Relaxed structures from a DFT study of a single Ag adatom on one layer of pseudomorphic Ag on Pt(111)

They can include metastable forms and reference structures, such as a clean host or a free molecule. Learned potentials proposed many of the starting structures, and made any amorphous part.

A clean slab (Ag16Pt48, net moment 8.7 μB), relaxed in r2SCAN+rVV10 with the first 32 atoms held:
64
Lattice="11.1036 0 0 5.5518 9.616 0 0 0 22.3" pbc="T T F"
Pt 1.388 0.801 2
Pt 4.164 0.801 2
Pt 6.94 0.801 2
Pt 9.716 0.801 2
Pt 2.776 3.205 2
Pt 5.552 3.205 2
Pt 8.328 3.205 2
Pt 11.104 3.205 2
Pt 4.164 5.609 2
Pt 6.94 5.609 2
Pt 9.716 5.609 2
Pt 12.492 5.609 2
Pt 5.552 8.013 2
Pt 8.328 8.013 2
Pt 11.104 8.013 2
Pt 13.88 8.013 2
Pt 2.776 1.603 4.266
Pt 5.552 1.603 4.266
Pt 8.328 1.603 4.266
Pt 11.104 1.603 4.266
Pt 4.164 4.007 4.266
Pt 6.94 4.007 4.266
Pt 9.716 4.007 4.266
Pt 12.492 4.007 4.266
Pt 5.552 6.411 4.266
Pt 8.328 6.411 4.266
Pt 11.104 6.411 4.266
Pt 13.88 6.411 4.266
Pt 6.94 8.815 4.266
Pt 9.716 8.815 4.266
Pt 12.492 8.815 4.266
Pt 15.267 8.815 4.266
Pt 0 0 6.566
Pt 2.776 0 6.566
Pt 5.552 0 6.566
Pt 8.328 0 6.566
Pt 1.388 2.404 6.566
Pt 4.164 2.404 6.566
Pt 6.94 2.404 6.566
Pt 9.716 2.404 6.566
Pt 2.776 4.808 6.566
Pt 5.552 4.808 6.566
Pt 8.328 4.808 6.566
Pt 11.104 4.808 6.566
Pt 4.164 7.212 6.566
Pt 6.94 7.212 6.566
Pt 9.716 7.212 6.566
Pt 12.492 7.212 6.566
Ag 1.388 0.801 8.921
Ag 4.164 0.801 8.921
Ag 6.94 0.801 8.921
Ag 9.716 0.801 8.921
Ag 2.776 3.205 8.921
Ag 5.552 3.205 8.921
Ag 8.328 3.205 8.921
Ag 11.104 3.205 8.921
Ag 4.164 5.609 8.921
Ag 6.94 5.609 8.921
Ag 9.716 5.609 8.921
Ag 12.492 5.609 8.921
Ag 5.552 8.013 8.921
Ag 8.328 8.013 8.921
Ag 11.104 8.013 8.921
Ag 13.88 8.013 8.921

A clean slab (Ag16Pt48), relaxed in PBEsol with the first 32 atoms held:
64
Lattice="11.0829 0 0 5.5415 9.5981 0 0 0 22.2585" pbc="T T F"
Pt 1.385 0.8 1.996
Pt 4.156 0.8 1.996
Pt 6.927 0.8 1.996
Pt 9.697 0.8 1.996
Pt 2.771 3.199 1.996
Pt 5.542 3.199 1.996
Pt 8.312 3.199 1.996
Pt 11.083 3.199 1.996
Pt 4.156 5.599 1.996
Pt 6.927 5.599 1.996
Pt 9.697 5.599 1.996
Pt 12.468 5.599 1.996
Pt 5.542 7.998 1.996
Pt 8.312 7.998 1.996
Pt 11.083 7.998 1.996
Pt 13.854 7.998 1.996
Pt 2.771 1.6 4.259
Pt 5.542 1.6 4.259
Pt 8.312 1.6 4.259
Pt 11.083 1.6 4.259
Pt 4.156 3.999 4.259
Pt 6.927 3.999 4.259
Pt 9.697 3.999 4.259
Pt 12.468 3.999 4.259
Pt 5.542 6.399 4.259
Pt 8.312 6.399 4.259
Pt 11.083 6.399 4.259
Pt 13.854 6.399 4.259
Pt 6.927 8.798 4.259
Pt 9.698 8.798 4.259
Pt 12.468 8.798 4.259
Pt 15.239 8.798 4.259
Pt 0 0 6.544
Pt 2.771 0 6.544
Pt 5.542 0 6.544
Pt 8.312 0 6.544
Pt 1.385 2.4 6.544
Pt 4.156 2.4 6.544
Pt 6.927 2.4 6.544
Pt 9.697 2.4 6.544
Pt 2.771 4.799 6.544
Pt 5.542 4.799 6.544
Pt 8.312 4.799 6.544
Pt 11.083 4.799 6.544
Pt 4.156 7.199 6.544
Pt 6.927 7.199 6.544
Pt 9.697 7.199 6.544
Pt 12.468 7.199 6.544
Ag 1.385 0.8 8.88
Ag 4.156 0.8 8.88
Ag 6.927 0.8 8.88
Ag 9.697 0.8 8.88
Ag 2.771 3.199 8.88
Ag 5.542 3.199 8.88
Ag 8.312 3.199 8.88
Ag 11.083 3.199 8.88
Ag 4.156 5.599 8.88
Ag 6.927 5.599 8.88
Ag 9.697 5.599 8.88
Ag 12.468 5.599 8.88
Ag 5.542 7.998 8.88
Ag 8.312 7.998 8.88
Ag 11.083 7.998 8.88
Ag 13.854 7.998 8.88

A clean slab (Ag16Pt48), relaxed in RPBE with the first 32 atoms held:
64
Lattice="11.2939 0 0 5.6469 9.7808 0 0 0 22.6822" pbc="T T F"
Pt 1.412 0.815 2.034
Pt 4.235 0.815 2.034
Pt 7.059 0.815 2.034
Pt 9.882 0.815 2.034
Pt 2.824 3.26 2.034
Pt 5.647 3.26 2.034
Pt 8.47 3.26 2.034
Pt 11.294 3.26 2.034
Pt 4.235 5.705 2.034
Pt 7.059 5.705 2.034
Pt 9.882 5.705 2.034
Pt 12.706 5.705 2.034
Pt 5.647 8.151 2.034
Pt 8.47 8.151 2.034
Pt 11.294 8.151 2.034
Pt 14.117 8.151 2.034
Pt 2.824 1.63 4.34
Pt 5.647 1.63 4.34
Pt 8.47 1.63 4.34
Pt 11.294 1.63 4.34
Pt 4.235 4.075 4.34
Pt 7.059 4.075 4.34
Pt 9.882 4.075 4.34
Pt 12.706 4.075 4.34
Pt 5.647 6.521 4.34
Pt 8.47 6.521 4.34
Pt 11.294 6.521 4.34
Pt 14.117 6.521 4.34
Pt 7.059 8.966 4.34
Pt 9.882 8.966 4.34
Pt 12.706 8.966 4.34
Pt 15.529 8.966 4.34
Pt 0 0 6.675
Pt 2.824 0 6.675
Pt 5.647 0 6.675
Pt 8.47 0 6.675
Pt 1.412 2.445 6.675
Pt 4.235 2.445 6.675
Pt 7.059 2.445 6.675
Pt 9.882 2.445 6.675
Pt 2.824 4.89 6.675
Pt 5.647 4.89 6.675
Pt 8.47 4.89 6.675
Pt 11.294 4.89 6.675
Pt 4.235 7.336 6.675
Pt 7.059 7.336 6.675
Pt 9.882 7.336 6.675
Pt 12.706 7.336 6.675
Ag 1.412 0.815 9.09
Ag 4.235 0.815 9.09
Ag 7.059 0.815 9.09
Ag 9.882 0.815 9.09
Ag 2.824 3.26 9.09
Ag 5.647 3.26 9.09
Ag 8.47 3.26 9.09
Ag 11.294 3.26 9.09
Ag 4.235 5.705 9.09
Ag 7.059 5.705 9.09
Ag 9.882 5.705 9.09
Ag 12.706 5.705 9.09
Ag 5.647 8.151 9.09
Ag 8.47 8.151 9.09
Ag 11.294 8.151 9.09
Ag 14.117 8.151 9.09
